Relaxed structures: Pnma MoO3(100) on Pbca PdSe2(001)

5 cells of MoO3(100) on 2 of PdSe2(001), with [02-1] along [110]; the film is strained by −0.6% and −4.6% in the plane and +2.8% along its normal. The learned potential PET-MAD placed the film on the substrate, for up to three pairs of terminations. DFT then relaxed up to 6 Å on each side of the interface, with the rest of the substrate held and the rest of the film rigid, and the same atoms of each slab alone.

The interface (30 Mo, 90 O, 24 Pd and 48 Se atoms), relaxed in r2SCAN+rVV10:
192
Lattice="5.7768 5.9009 0 -5.7768 5.9009 0 0 0 57.6" pbc="T T F"
Se -0.633 5.23 7.013
Se -2.249 8.18 7.012
Se 3.528 8.18 7.012
Se -0.633 11.131 7.013
Pd -0.022 2.988 7.802
Pd -2.861 5.936 7.798
Pd 2.916 5.936 7.798
Pd -0.022 8.889 7.802
Se 0.643 0.716 8.457
Se -3.524 3.667 8.458
Se 2.252 3.667 8.458
Se 0.643 6.617 8.457
Se -0.642 3.641 10.825
Se -2.246 6.592 10.824
Se 3.531 6.592 10.824
Se -0.642 9.542 10.825
Pd 0 0 11.529
Pd -2.888 2.95 11.529
Pd 2.888 2.95 11.529
Pd 0 5.901 11.529
Se 0.646 2.25 12.25
Se -3.534 5.2 12.25
Se 2.242 5.2 12.25
Se 0.646 8.151 12.25
Se -0.646 5.2 14.679
Se -2.242 8.151 14.679
Se 3.534 8.151 14.679
Se -0.646 11.101 14.679
Pd 0 2.95 15.401
Pd -2.888 5.901 15.401
Pd 2.888 5.901 15.401
Pd 0 8.851 15.401
Se 0.646 0.701 16.123
Se -3.534 3.651 16.123
Se 2.242 3.651 16.123
Se 0.646 6.601 16.123
Se -0.646 3.651 18.552
Se -2.242 6.601 18.552
Se 3.534 6.601 18.552
Se -0.646 9.552 18.552
Pd 0 0 19.273
Pd -2.888 2.95 19.273
Pd 2.888 2.95 19.273
Pd 0 5.901 19.273
Se 0.646 2.25 19.995
Se -3.534 5.2 19.995
Se 2.242 5.2 19.995
Se 0.646 8.151 19.995
Se -0.646 5.2 22.424
Se -2.242 8.151 22.424
Se 3.534 8.151 22.424
Se -0.646 11.101 22.424
Pd 0 2.95 23.146
Pd -2.888 5.901 23.146
Pd 2.888 5.901 23.146
Pd 0 8.851 23.146
Se 0.644 0.697 23.861
Se -3.532 3.647 23.858
Se 2.244 3.647 23.863
Se 0.644 6.597 23.86
Se -0.664 3.679 26.242
Se -2.239 6.6 26.212
Se 3.515 6.643 26.212
Se -0.627 9.563 26.177
Pd 0.017 0.034 26.826
Pd 2.87 2.978 26.8
Pd 0.026 5.933 26.901
Pd 2.848 8.889 26.922
Se 0.68 2.258 27.596
Se -3.566 5.231 27.648
Se 2.257 5.203 27.623
Se 0.611 8.179 27.675
O 2.705 3.37 30.129
O 0.36 10.504 30.112
O -0.917 2.244 30.162
O -1.824 5.805 30.153
O 1.558 6.986 30.161
Mo -0.79 2.196 31.832
Mo 2.704 3.362 31.808
Mo -1.903 5.74 31.826
Mo 1.551 6.913 31.84
Mo 0.387 10.459 31.792
O -0.227 0.502 32.098
O 2.097 5.214 32.099
O -2.518 7.578 32.139
O 0.94 8.772 32.106
O -1.372 4.047 32.154
O 0.921 2.909 32.338
O -3.699 5.277 32.329
O -0.219 6.456 32.404
O 3.222 7.636 32.426
O -1.39 9.999 32.358
O -0.795 2.3 34.299
O 2.666 3.486 34.293
O -1.958 5.84 34.3
O 1.512 7.018 34.307
O 0.357 10.564 34.292
O -3.132 3.56 34.52
O 0.336 4.735 34.52
O 3.8 5.916 34.523
O -4.287 7.097 34.513
O -0.818 8.279 34.521
Mo 0.872 3.076 34.846
Mo -3.757 5.436 34.846
Mo -0.289 6.616 34.846
Mo 3.18 7.799 34.846
Mo -1.441 10.157 34.845
O 0.889 3.011 36.513
O -3.733 5.371 36.513
O -0.267 6.551 36.513
O 3.199 7.731 36.513
O -1.422 10.092 36.513
O -0.266 0.653 37.148
O -1.421 4.193 37.148
O 2.045 5.373 37.148
O -2.577 7.734 37.148
O 0.889 8.914 37.148
Mo -0.29 0.707 38.82
Mo -1.445 4.248 38.82
Mo 2.021 5.428 38.82
Mo -2.6 7.788 38.82
Mo 0.866 8.969 38.82
O -0.855 2.347 39.144
O 2.611 3.527 39.144
O -2.01 5.888 39.144
O 1.456 7.068 39.144
O 0.3 10.609 39.144
O -3.124 3.461 39.364
O 0.342 4.641 39.364
O 3.808 5.821 39.364
O -4.28 7.002 39.364
O -0.814 8.182 39.364
O -0.247 0.537 41.288
O -1.403 4.078 41.288
O 2.063 5.258 41.288
O -2.558 7.618 41.288
O 0.908 8.799 41.288
O 0.942 2.825 41.511
O -3.68 5.186 41.511
O -0.214 6.366 41.511
O 3.253 7.546 41.511
O -1.369 9.906 41.511
Mo -3.074 3.29 41.833
Mo 0.392 4.47 41.833
Mo 3.858 5.65 41.833
Mo -4.229 6.83 41.833
Mo -0.763 8.011 41.833
O -3.096 3.351 43.503
O 0.37 4.531 43.503
O 3.836 5.711 43.503
O -4.252 6.891 43.503
O -0.786 8.071 43.503
O -0.789 2.168 44.151
O 2.677 3.349 44.151
O -1.944 5.709 44.151
O 1.522 6.889 44.151
O 0.366 10.43 44.151
Mo -0.772 2.109 45.819
Mo 2.694 3.289 45.819
Mo -1.928 5.65 45.819
Mo 1.538 6.83 45.819
Mo 0.383 10.37 45.819
O -0.248 0.447 46.147
O -1.403 3.987 46.147
O 2.062 5.167 46.147
O -2.559 7.528 46.147
O 0.907 8.708 46.147
O 0.89 2.882 46.356
O -3.731 5.242 46.356
O -0.265 6.422 46.356
O 3.201 7.602 46.356
O -1.421 9.963 46.356
O -0.827 2.249 48.307
O 2.639 3.429 48.307
O -1.983 5.789 48.307
O 1.483 6.97 48.307
O 0.328 10.51 48.307
O -3.172 3.495 48.537
O 0.294 4.675 48.537
O 3.76 5.855 48.537
O -4.327 7.035 48.537
O -0.861 8.216 48.537
Mo 0.859 3.017 48.862
Mo -3.762 5.377 48.862
Mo -0.296 6.558 48.862
Mo 3.17 7.738 48.862
Mo -1.451 10.098 48.862
O 0.886 2.961 50.524
O -3.736 5.321 50.524
O -0.27 6.501 50.524
O 3.196 7.681 50.524
O -1.425 10.042 50.524

The strained slab of Pnma MoO3(100) alone (30 Mo and 90 O atoms), relaxed in r2SCAN+rVV10:
120
Lattice="5.7768 5.9009 0 -5.7768 5.9009 0 0 0 33.6" pbc="T T F"
O -0.781 2.231 6.651
O 2.685 3.41 6.651
O -1.936 5.77 6.652
O 1.53 6.952 6.652
O 0.375 10.491 6.652
Mo -0.761 2.168 8.314
Mo 2.705 3.348 8.314
Mo -1.916 5.708 8.314
Mo 1.55 6.889 8.314
Mo 0.395 10.429 8.314
O -0.221 0.505 8.644
O -1.376 4.045 8.646
O 2.088 5.225 8.645
O -2.531 7.586 8.646
O 0.935 8.766 8.647
O 0.907 2.948 8.861
O -3.714 5.307 8.861
O -0.248 6.487 8.861
O 3.218 7.669 8.861
O -1.403 10.028 8.861
O -0.797 2.306 10.819
O 2.669 3.489 10.819
O -1.953 5.849 10.819
O 1.514 7.027 10.819
O 0.359 10.567 10.819
O -3.136 3.571 11.029
O 0.332 4.752 11.029
O 3.796 5.932 11.029
O -4.29 7.112 11.03
O -0.823 8.293 11.029
Mo 0.867 3.093 11.364
Mo -3.755 5.453 11.364
Mo -0.289 6.633 11.364
Mo 3.177 7.813 11.364
Mo -1.444 10.174 11.364
O 0.887 3.027 13.03
O -3.735 5.387 13.03
O -0.268 6.568 13.03
O 3.198 7.748 13.03
O -1.424 10.108 13.03
O -0.268 0.669 13.664
O -1.423 4.21 13.664
O 2.043 5.39 13.664
O -2.578 7.75 13.664
O 0.888 8.93 13.664
Mo -0.291 0.724 15.336
Mo -1.447 4.264 15.336
Mo 2.019 5.444 15.336
Mo -2.602 7.805 15.336
Mo 0.864 8.985 15.336
O -0.857 2.364 15.66
O 2.609 3.544 15.66
O -2.012 5.904 15.66
O 1.454 7.084 15.66
O 0.299 10.625 15.66
O -3.126 3.477 15.881
O 0.34 4.657 15.881
O 3.806 5.838 15.881
O -4.282 7.018 15.881
O -0.816 8.198 15.881
O -0.249 0.554 17.805
O -1.404 4.094 17.805
O 2.062 5.274 17.805
O -2.56 7.635 17.805
O 0.906 8.815 17.805
O 0.94 2.841 18.028
O -3.681 5.202 18.028
O -0.215 6.382 18.028
O 3.251 7.562 18.028
O -1.371 9.922 18.028
Mo -3.076 3.306 18.349
Mo 0.39 4.486 18.349
Mo 3.857 5.667 18.349
Mo -4.231 6.847 18.349
Mo -0.765 8.027 18.349
O -3.098 3.367 20.019
O 0.368 4.547 20.019
O 3.834 5.727 20.019
O -4.253 6.907 20.019
O -0.788 8.088 20.019
O -0.791 2.185 20.667
O 2.675 3.365 20.667
O -1.946 5.725 20.667
O 1.52 6.905 20.667
O 0.365 10.446 20.667
Mo -0.774 2.126 22.335
Mo 2.692 3.306 22.335
Mo -1.929 5.666 22.335
Mo 1.537 6.846 22.335
Mo 0.381 10.387 22.335
O -0.25 0.463 22.664
O -1.405 4.003 22.664
O 2.061 5.184 22.664
O -2.561 7.544 22.664
O 0.905 8.724 22.664
O 0.889 2.898 22.873
O -3.733 5.258 22.873
O -0.267 6.439 22.873
O 3.199 7.619 22.873
O -1.422 9.979 22.873
O -0.829 2.265 24.823
O 2.637 3.445 24.823
O -1.984 5.806 24.823
O 1.482 6.986 24.823
O 0.326 10.526 24.823
O -3.174 3.511 25.053
O 0.292 4.691 25.053
O 3.758 5.871 25.053
O -4.329 7.052 25.053
O -0.863 8.232 25.053
Mo 0.858 3.033 25.379
Mo -3.764 5.394 25.379
Mo -0.298 6.574 25.379
Mo 3.168 7.754 25.379
Mo -1.453 10.114 25.379
O 0.884 2.977 27.041
O -3.737 5.337 27.041
O -0.271 6.517 27.041
O 3.195 7.697 27.041
O -1.427 10.058 27.041
